Relaxed surfaces of Nb3C2 (R-3m)

Miller indices refer to the conventional cell with roughly a = 3.1 Å, c = 22.4 Å. A slab's termination, or an adsorbate's site, needn't be the most stable one. Unless it was free, the lattice is the bulk crystal's, which may come from another functional.

A (01-12) slab (12 C and 18 Nb atoms), relaxed in r2SCAN:
30
Lattice="3.1645 0 0 0 7.7035 0 0 0 30.4555" pbc="T T F"
Nb 0 1.583 7.698
C 1.582 0.267 7.97
Nb 0 6.541 8.728
C 1.582 5.002 9.058
Nb 0 3.675 9.652
Nb 1.582 0.972 10.16
C 0 7.282 10.702
Nb 1.582 5.794 11.291
C 0 4.271 11.755
Nb 1.582 2.913 12.367
Nb 0 0.269 12.756
C 1.582 6.616 13.348
Nb 0 5.1 13.901
C 1.582 3.602 14.457
Nb 0 2.248 15.052
Nb 1.582 7.309 15.404
C 0 5.955 15.999
Nb 1.582 4.457 16.554
C 0 2.941 17.108
Nb 1.582 1.585 17.7
Nb 0 6.644 18.089
C 1.582 5.286 18.701
Nb 0 3.763 19.165
C 1.582 2.275 19.753
Nb 0 0.882 20.296
Nb 1.582 5.882 20.803
C 0 4.556 21.397
Nb 1.582 3.016 21.727
C 0 1.587 22.485
Nb 1.582 0.27 22.758

A (0 1 -1 14) slab (16 C and 24 Nb atoms), relaxed in r2SCAN:
40
Lattice="3.1645 0 0 0 14.8179 0 0 0 26.9396" pbc="T T F"
Nb 0 2.635 7.538
C 1.582 3.974 7.926
Nb 1.582 0.204 8.817
Nb 0 5.36 8.798
C 0 1.535 9.336
C 1.582 6.879 9.278
Nb 0 8.121 9.986
Nb 1.582 2.982 10.054
Nb 0 12.597 10.203
C 0 4.455 10.714
C 1.582 13.94 10.662
Nb 1.582 5.817 11.321
Nb 0 0.604 11.386
Nb 1.582 10.221 11.536
C 1.582 2.059 12.089
C 0 11.614 12.076
Nb 0 3.45 12.648
Nb 1.582 13.068 12.776
Nb 0 7.876 12.914
C 1.582 9.271 13.459
C 0 14.52 13.481
Nb 1.582 1.097 14.026
Nb 0 10.723 14.164
Nb 1.582 5.523 14.292
C 0 6.915 14.851
C 1.582 12.177 14.863
Nb 0 13.571 15.404
Nb 0 3.156 15.618
Nb 1.582 8.369 15.553
C 1.582 4.519 16.225
C 0 9.851 16.277
Nb 1.582 11.194 16.736
Nb 0 5.991 16.885
Nb 1.582 0.852 16.954
C 1.582 7.438 17.603
C 0 2.094 17.662
Nb 1.582 3.614 18.142
Nb 0 8.769 18.122
C 0 4.999 19.014
Nb 1.582 6.338 19.401

A (0 1 -1 17) slab (18 C and 27 Nb atoms), relaxed in r2SCAN:
45
Lattice="3.1645 0 0 1.5823 17.2389 0 0 0 27.2167" pbc="T T F"
Nb 3.165 2.281 7.547
C 1.582 3.586 8.043
Nb 3.165 16.996 8.623
Nb 3.165 4.895 9.023
C 3.165 1.043 9.251
C 1.582 6.368 9.631
Nb 1.582 14.496 9.812
Nb 1.582 2.426 10.082
Nb 3.165 7.553 10.439
C 3.165 15.779 10.39
C 3.165 3.841 10.86
Nb 3.165 11.972 11.009
Nb 1.582 17.184 11.214
Nb 1.582 5.149 11.582
C 1.582 13.282 11.574
C 1.582 1.338 12.035
Nb 1.582 9.506 12.15
Nb 3.165 14.706 12.41
Nb 3.165 2.678 12.703
C 3.165 10.86 12.795
C 1.582 16.104 13.223
Nb 3.165 7.064 13.335
Nb 1.582 12.258 13.608
Nb 1.582 0.214 13.882
C 1.582 8.413 13.993
C 3.165 13.656 14.421
Nb 1.582 4.6 14.514
Nb 3.165 9.811 14.807
Nb 1.582 15.01 15.067
C 3.165 5.939 15.181
Nb 3.165 2.128 15.635
C 1.582 11.234 15.643
Nb 1.582 7.332 16.002
Nb 3.165 12.545 16.207
C 1.582 3.437 16.357
C 3.165 8.737 16.826
Nb 3.165 16.963 16.778
Nb 3.165 4.852 17.134
Nb 1.582 10.021 17.405
C 3.165 0.909 17.585
C 1.582 6.235 17.966
Nb 1.582 2.383 18.194
Nb 3.165 7.521 18.594
C 3.165 3.691 19.174
Nb 1.582 4.997 19.67

A (0 1 -1 20) slab (20 C and 30 Nb atoms), relaxed in r2SCAN:
50
Lattice="3.1645 0 0 0 19.7437 0 0 0 27.3719" pbc="T T F"
Nb 0 2.011 7.552
C 1.582 3.285 8.129
Nb 1.582 19.163 8.472
C 0 0.668 9.173
Nb 0 4.529 9.186
Nb 0 16.602 9.507
C 1.582 5.963 9.887
Nb 1.582 1.999 10.092
C 1.582 17.849 10.164
Nb 1.582 14.042 10.553
Nb 0 7.099 10.763
C 0 3.363 10.954
Nb 0 19.198 11.07
C 0 15.292 11.209
Nb 0 11.451 11.608
Nb 1.582 4.627 11.754
C 1.582 0.794 11.975
Nb 1.582 16.651 12.11
C 1.582 12.735 12.235
Nb 1.582 8.933 12.592
Nb 0 2.09 12.721
C 0 17.997 13.009
Nb 0 14.112 13.156
C 0 10.25 13.329
Nb 0 6.419 13.625
Nb 1.582 19.299 13.747
C 1.582 15.468 14.043
Nb 1.582 11.605 14.216
C 1.582 7.72 14.362
Nb 1.582 3.884 14.651
Nb 0 16.784 14.78
C 0 12.982 15.137
Nb 0 9.066 15.262
C 0 5.18 15.397
Nb 0 1.346 15.618
Nb 1.582 14.266 15.764
C 1.582 10.426 16.163
Nb 1.582 6.519 16.302
C 1.582 2.611 16.418
Nb 1.582 18.618 16.609
Nb 0 11.676 16.819
C 0 7.869 17.208
Nb 0 3.975 17.28
C 0 0.01 17.485
Nb 1.582 9.116 17.865
Nb 1.582 1.445 18.186
C 1.582 5.306 18.199
Nb 0 6.554 18.9
C 0 2.689 19.243
Nb 1.582 3.963 19.819

A (0 1 -1 23) slab (24 C and 36 Nb atoms), relaxed in r2SCAN:
60
Lattice="3.1645 0 0 1.5823 22.3039 0 0 0 28.38" pbc="T T F"
Nb 3.165 1.823 7.562
C 1.582 3.064 8.207
Nb 3.165 21.498 8.35
C 3.165 0.404 9.119
Nb 3.165 4.245 9.328
Nb 1.582 18.874 9.252
C 3.165 20.091 9.963
Nb 1.582 1.682 10.103
C 1.582 5.645 10.101
Nb 3.165 16.25 10.18
C 1.582 17.478 10.871
Nb 1.582 21.4 10.944
C 3.165 2.998 11.038
Nb 3.165 6.736 11.025
Nb 1.582 13.65 11.104
C 3.165 14.873 11.818
Nb 3.165 18.793 11.846
C 1.582 0.388 11.921
Nb 1.582 4.227 11.902
Nb 3.165 11.013 12.057
Nb 3.165 1.649 12.742
C 1.582 12.273 12.734
Nb 1.582 16.192 12.773
C 1.582 20.096 12.802
Nb 1.582 8.463 12.944
Nb 3.165 21.347 13.609
C 3.165 9.746 13.733
Nb 3.165 13.608 13.707
C 3.165 17.505 13.723
Nb 3.165 5.903 13.866
Nb 1.582 18.77 14.514
C 1.582 14.928 14.647
C 1.582 7.169 14.657
Nb 1.582 11.066 14.673
Nb 1.582 3.326 14.771
Nb 3.165 16.211 15.436
Nb 3.165 0.721 15.638
C 3.165 4.577 15.578
Nb 3.165 8.481 15.607
C 3.165 12.401 15.647
Nb 1.582 13.661 16.323
C 1.582 1.982 16.459
Nb 1.582 5.881 16.534
Nb 3.165 20.447 16.478
C 1.582 9.801 16.562
Nb 3.165 11.023 17.276
C 1.582 21.676 17.343
Nb 3.165 3.274 17.436
Nb 1.582 17.937 17.355
C 3.165 7.196 17.509
Nb 1.582 8.423 18.2
Nb 1.582 0.688 18.277
C 3.165 19.029 18.279
C 1.582 4.583 18.417
Nb 3.165 5.8 19.128
Nb 1.582 20.429 19.052
C 3.165 1.966 19.261
Nb 1.582 3.176 20.03
C 3.165 21.61 20.173
Nb 3.165 0.547 20.818

A (1 1 -2 15) slab (20 C and 30 Nb atoms), relaxed in r2SCAN:
50
Lattice="5.4811 0 0 -0.9135 10.8901 0 0 0 25.2822" pbc="T T F"
C 4.352 10.104 7.644
Nb 0.856 0.971 7.719
C 2.638 5.988 7.909
Nb 3.521 8.044 7.942
Nb 1.833 4.079 8.185
Nb 2.67 10.843 8.621
C 1.843 8.856 8.721
C 0.052 4.759 8.913
Nb 0.969 6.819 8.981
Nb 4.643 2.787 9.204
Nb 0.008 9.647 9.479
C 4.537 7.718 9.77
Nb 3.726 5.664 9.872
C 2.76 3.627 10.013
Nb 1.851 1.665 10.274
Nb 2.768 8.553 10.738
C 1.84 6.595 10.885
C 0.005 2.472 11.115
Nb 0.942 4.534 11.057
Nb 4.568 0.505 11.352
Nb -0.018 7.412 11.722
C 4.574 5.448 11.962
Nb 3.658 3.385 12.07
C 2.741 1.328 12.214
Nb 0.907 10.279 12.458
Nb 2.747 6.24 12.825
C 1.826 4.3 13.068
Nb 0.91 2.243 13.212
C -0.006 0.18 13.32
Nb 3.672 9.107 13.56
Nb 0 5.123 13.93
Nb 3.626 1.094 14.226
C 4.563 3.156 14.167
C 1.814 9.924 14.397
Nb 0.886 7.965 14.544
Nb 2.717 3.963 15.008
C 1.807 2.001 15.269
Nb -0.072 10.854 15.41
C 4.598 8.8 15.512
Nb 3.646 6.872 15.803
Nb -0.076 2.841 16.078
Nb 2.685 9.699 16.301
C 4.515 0.869 16.369
C 1.811 7.662 16.561
Nb 0.984 5.675 16.661
Nb 2.734 1.549 17.097
Nb 0.133 8.474 17.34
C 1.016 10.53 17.374
Nb 3.712 4.657 17.563
C 4.783 6.414 17.638
